Relaxed structures from a DFT study of AlCl2F adsorbed on Al/Rh-terminated RhAl(110)

They can include metastable forms and reference structures, such as a clean host or a free molecule. Learned potentials proposed many of the starting structures, and made any amorphous part.

A slab (Al33Cl2FRh32), relaxed in rev-vdW-DF2 with the first 32 atoms held:
68
Lattice="10.3569 0 0 -3.4523 9.7646 0 0 0 22.5" pbc="T T F"
Rh 0.863 1.221 6
Al 3.452 1.221 6
Rh 6.042 1.221 6
Al 8.631 1.221 6
Al 0 3.662 6
Rh 2.589 3.662 6
Al 5.178 3.662 6
Rh 7.768 3.662 6
Rh -0.863 6.103 6
Al 1.726 6.103 6
Rh 4.315 6.103 6
Al 6.905 6.103 6
Al -1.726 8.544 6
Rh 0.863 8.544 6
Al 3.452 8.544 6
Rh 6.042 8.544 6
Al 0 0 8.114
Rh 2.589 0 8.114
Al 5.178 0 8.114
Rh 7.768 0 8.114
Rh -0.863 2.441 8.114
Al 1.726 2.441 8.114
Rh 4.315 2.441 8.114
Al 6.905 2.441 8.114
Al -1.726 4.882 8.114
Rh 0.863 4.882 8.114
Al 3.452 4.882 8.114
Rh 6.042 4.882 8.114
Rh -2.589 7.324 8.114
Al 0 7.324 8.114
Rh 2.589 7.324 8.114
Al 5.179 7.324 8.114
Rh 0.865 1.213 10.173
Rh 6.021 1.227 10.218
Al 8.634 1.225 10.234
Al -0.003 3.662 10.24
Rh 2.601 3.651 10.197
Rh 7.76 3.669 10.185
Rh -0.866 6.104 10.187
Al 1.721 6.104 10.229
Rh 4.33 6.095 10.176
Al 6.91 6.109 10.249
Al -1.733 8.531 10.232
Al 3.451 8.546 10.243
Rh 6.046 8.541 10.183
Rh 0.86 8.552 10.198
Al 3.463 1.225 10.272
Al 5.181 3.659 10.26
Rh 7.796 0.007 12.23
Rh 9.485 2.445 12.241
Rh 0.87 4.884 12.236
Rh 2.603 7.294 12.22
Rh 2.587 0.023 12.287
Rh 4.331 2.435 12.334
Rh 6.051 4.894 12.253
Rh -2.578 7.342 12.257
Al 1.676 2.43 12.401
Al 6.922 2.432 12.41
Al -1.707 4.894 12.434
Al 3.442 4.888 12.387
Al 0.005 7.346 12.447
Al 5.19 7.34 12.416
Al 0.031 0.02 12.485
Al 1.788 9.693 12.628
F 1.552 9.668 14.509
Al 3.279 0.488 14.592
Cl 3.88 2.659 14.864
Cl -1.097 9.57 16.364

A slab (Al33Cl2FRh32), relaxed in rev-vdW-DF2 with the first 32 atoms held:
68
Lattice="10.3569 0 0 -3.4523 9.7646 0 0 0 22.5" pbc="T T F"
Rh 0.863 1.221 6
Al 3.452 1.221 6
Rh 6.042 1.221 6
Al 8.631 1.221 6
Al 0 3.662 6
Rh 2.589 3.662 6
Al 5.178 3.662 6
Rh 7.768 3.662 6
Rh -0.863 6.103 6
Al 1.726 6.103 6
Rh 4.315 6.103 6
Al 6.905 6.103 6
Al -1.726 8.544 6
Rh 0.863 8.544 6
Al 3.452 8.544 6
Rh 6.042 8.544 6
Al 0 0 8.114
Rh 2.589 0 8.114
Al 5.178 0 8.114
Rh 7.768 0 8.114
Rh -0.863 2.441 8.114
Al 1.726 2.441 8.114
Rh 4.315 2.441 8.114
Al 6.905 2.441 8.114
Al -1.726 4.882 8.114
Rh 0.863 4.882 8.114
Al 3.452 4.882 8.114
Rh 6.042 4.882 8.114
Rh -2.589 7.324 8.114
Al 0 7.324 8.114
Rh 2.589 7.324 8.114
Al 5.179 7.324 8.114
Rh 0.86 1.222 10.194
Rh 6.024 1.236 10.208
Al 0 3.666 10.239
Rh 2.607 3.653 10.206
Rh 7.777 3.655 10.2
Rh -0.869 6.106 10.183
Al 1.73 6.121 10.237
Rh 4.324 6.098 10.179
Al 6.903 6.105 10.25
Al -1.738 8.526 10.226
Rh 0.847 8.549 10.179
Al 3.447 8.543 10.241
Rh 6.036 8.542 10.181
Al 3.464 1.227 10.258
Al 8.63 1.221 10.261
Al 5.18 3.662 10.269
Rh 0.858 4.933 12.217
Rh 2.598 7.329 12.248
Rh 4.306 9.753 12.249
Rh 2.584 0.004 12.278
Al 1.705 2.455 12.349
Rh 9.465 2.492 12.285
Rh 6.047 4.89 12.258
Rh -2.585 7.336 12.256
Rh 4.298 2.439 12.357
Al 6.904 2.428 12.413
Al -1.735 4.931 12.409
Al 3.453 4.923 12.4
Al 1.717 9.714 12.431
Al 6.903 9.746 12.376
Al 5.174 7.325 12.452
Al 0.012 7.369 12.495
Al 2.533 0.744 14.577
Cl 0.719 2.445 14.592
Cl 4.18 2.253 14.922
F -1.203 9.703 16.003

A slab (Al33Cl2FRh32), relaxed in rev-vdW-DF2 with the first 32 atoms held:
68
Lattice="10.3569 0 0 -3.4523 9.7646 0 0 0 22.5" pbc="T T F"
Rh 0.863 1.221 6
Al 3.452 1.221 6
Rh 6.042 1.221 6
Al 8.631 1.221 6
Al 0 3.662 6
Rh 2.589 3.662 6
Al 5.178 3.662 6
Rh 7.768 3.662 6
Rh -0.863 6.103 6
Al 1.726 6.103 6
Rh 4.315 6.103 6
Al 6.905 6.103 6
Al -1.726 8.544 6
Rh 0.863 8.544 6
Al 3.452 8.544 6
Rh 6.042 8.544 6
Al 0 0 8.114
Rh 2.589 0 8.114
Al 5.178 0 8.114
Rh 7.768 0 8.114
Rh -0.863 2.441 8.114
Al 1.726 2.441 8.114
Rh 4.315 2.441 8.114
Al 6.905 2.441 8.114
Al -1.726 4.882 8.114
Rh 0.863 4.882 8.114
Al 3.452 4.882 8.114
Rh 6.042 4.882 8.114
Rh -2.589 7.324 8.114
Al 0 7.324 8.114
Rh 2.589 7.324 8.114
Al 5.179 7.324 8.114
Rh 0.866 1.224 10.207
Al 3.447 1.226 10.24
Rh 6.049 1.215 10.181
Al 8.631 1.22 10.245
Al -0.005 3.646 10.234
Rh 2.584 3.666 10.204
Al 5.172 3.665 10.243
Rh 7.767 3.663 10.183
Rh -0.857 6.099 10.172
Al 1.74 6.112 10.236
Rh 4.314 6.098 10.204
Al 6.909 6.108 10.235
Al -1.729 8.538 10.238
Rh 0.861 8.545 10.182
Al 3.453 8.543 10.243
Rh 6.033 8.55 10.183
Rh 4.317 2.439 12.224
Rh 9.485 2.444 12.242
Rh 6.06 4.892 12.237
Rh 2.582 7.333 12.239
Rh 7.766 7.324 12.238
Rh -0.865 9.749 12.236
Rh 7.761 0.004 12.254
Rh 0.855 4.893 12.253
Al 6.902 2.45 12.416
Al 5.182 7.327 12.429
Al 1.72 9.762 12.412
Al 6.899 9.754 12.417
Al -1.699 4.907 12.459
Al -0.014 7.293 12.464
Al 1.725 2.446 12.604
Al 3.486 4.889 12.638
F 3.23 4.961 14.528
Al 1.426 4.712 14.615
Cl 1.564 2.481 15.081
Cl 0.611 5.759 16.259

A slab (Al33Cl2FRh32), relaxed in rev-vdW-DF2 with the first 32 atoms held:
68
Lattice="10.3569 0 0 -3.4523 9.7646 0 0 0 22.5" pbc="T T F"
Rh 0.863 1.221 6
Al 3.452 1.221 6
Rh 6.042 1.221 6
Al 8.631 1.221 6
Al 0 3.662 6
Rh 2.589 3.662 6
Al 5.178 3.662 6
Rh 7.768 3.662 6
Rh -0.863 6.103 6
Al 1.726 6.103 6
Rh 4.315 6.103 6
Al 6.905 6.103 6
Al -1.726 8.544 6
Rh 0.863 8.544 6
Al 3.452 8.544 6
Rh 6.042 8.544 6
Al 0 0 8.114
Rh 2.589 0 8.114
Al 5.178 0 8.114
Rh 7.768 0 8.114
Rh -0.863 2.441 8.114
Al 1.726 2.441 8.114
Rh 4.315 2.441 8.114
Al 6.905 2.441 8.114
Al -1.726 4.882 8.114
Rh 0.863 4.882 8.114
Al 3.452 4.882 8.114
Rh 6.042 4.882 8.114
Rh -2.589 7.324 8.114
Al 0 7.324 8.114
Rh 2.589 7.324 8.114
Al 5.179 7.324 8.114
Rh 0.856 1.214 10.208
Al 3.451 1.222 10.235
Rh 6.038 1.22 10.187
Al 8.634 1.221 10.231
Rh 2.585 3.662 10.182
Al 5.164 3.663 10.236
Rh 7.768 3.663 10.183
Rh -0.863 6.103 10.181
Al 1.722 6.1 10.23
Rh 4.317 6.113 10.201
Al 6.899 6.108 10.242
Al -1.713 8.547 10.233
Rh 0.861 8.547 10.178
Rh 6.04 8.548 10.233
Al -0.003 3.658 10.259
Al 3.451 8.551 10.264
Rh 2.606 0.006 12.242
Rh 4.296 2.453 12.247
Rh 0.88 4.887 12.246
Rh 2.538 7.314 12.234
Rh 7.714 0.112 12.267
Rh 9.412 2.446 12.265
Rh 6.048 4.924 12.28
Rh 7.765 7.281 12.274
Al 5.172 0.001 12.427
Al 1.711 2.448 12.401
Al 6.828 2.533 12.415
Al -1.698 4.864 12.411
Al 3.472 4.888 12.448
Al -0.039 7.32 12.458
Al 5.07 7.393 12.544
Al -3.354 9.679 12.475
Cl 9.23 0.777 14.272
Al 6.777 6.23 14.323
F 5.294 7.268 14.462
Cl 7.481 5.721 16.243

A slab (Al33Cl2FRh32), relaxed in rev-vdW-DF2 with the first 32 atoms held:
68
Lattice="10.3569 0 0 -3.4523 9.7646 0 0 0 22.5" pbc="T T F"
Rh 0.863 1.221 6
Al 3.452 1.221 6
Rh 6.042 1.221 6
Al 8.631 1.221 6
Al 0 3.662 6
Rh 2.589 3.662 6
Al 5.178 3.662 6
Rh 7.768 3.662 6
Rh -0.863 6.103 6
Al 1.726 6.103 6
Rh 4.315 6.103 6
Al 6.905 6.103 6
Al -1.726 8.544 6
Rh 0.863 8.544 6
Al 3.452 8.544 6
Rh 6.042 8.544 6
Al 0 0 8.114
Rh 2.589 0 8.114
Al 5.178 0 8.114
Rh 7.768 0 8.114
Rh -0.863 2.441 8.114
Al 1.726 2.441 8.114
Rh 4.315 2.441 8.114
Al 6.905 2.441 8.114
Al -1.726 4.882 8.114
Rh 0.863 4.882 8.114
Al 3.452 4.882 8.114
Rh 6.042 4.882 8.114
Rh -2.589 7.324 8.114
Al 0 7.324 8.114
Rh 2.589 7.324 8.114
Al 5.179 7.324 8.114
Rh 0.86 1.217 10.207
Al 3.452 1.221 10.245
Rh 6.034 1.226 10.18
Al 8.636 1.216 10.24
Al 0.003 3.668 10.238
Rh 2.598 3.656 10.183
Al 5.178 3.663 10.243
Rh 7.77 3.661 10.182
Rh -0.869 6.107 10.172
Al 1.722 6.098 10.235
Rh 4.317 6.108 10.204
Al 6.891 6.094 10.236
Rh 0.864 8.543 10.183
Al 3.458 8.541 10.243
Rh 6.047 8.54 10.204
Al -1.72 8.56 10.234
Rh 7.766 0.002 12.224
Rh -0.861 2.457 12.236
Rh 0.865 4.882 12.238
Rh 6.05 4.873 12.239
Rh 2.571 7.314 12.237
Rh -0.854 9.761 12.243
Rh 4.322 2.438 12.254
Rh -2.579 7.313 12.253
Al 6.911 2.444 12.412
Al 1.732 2.452 12.417
Al 3.448 4.879 12.429
Al 1.729 9.756 12.416
Al -1.712 4.912 12.464
Al -0.027 7.298 12.459
Al 5.146 7.317 12.639
Al 6.905 9.76 12.6
F 5.401 7.248 14.528
Al 7.207 7.497 14.615
Cl -3.29 9.728 15.079
Cl 8.022 6.454 16.261
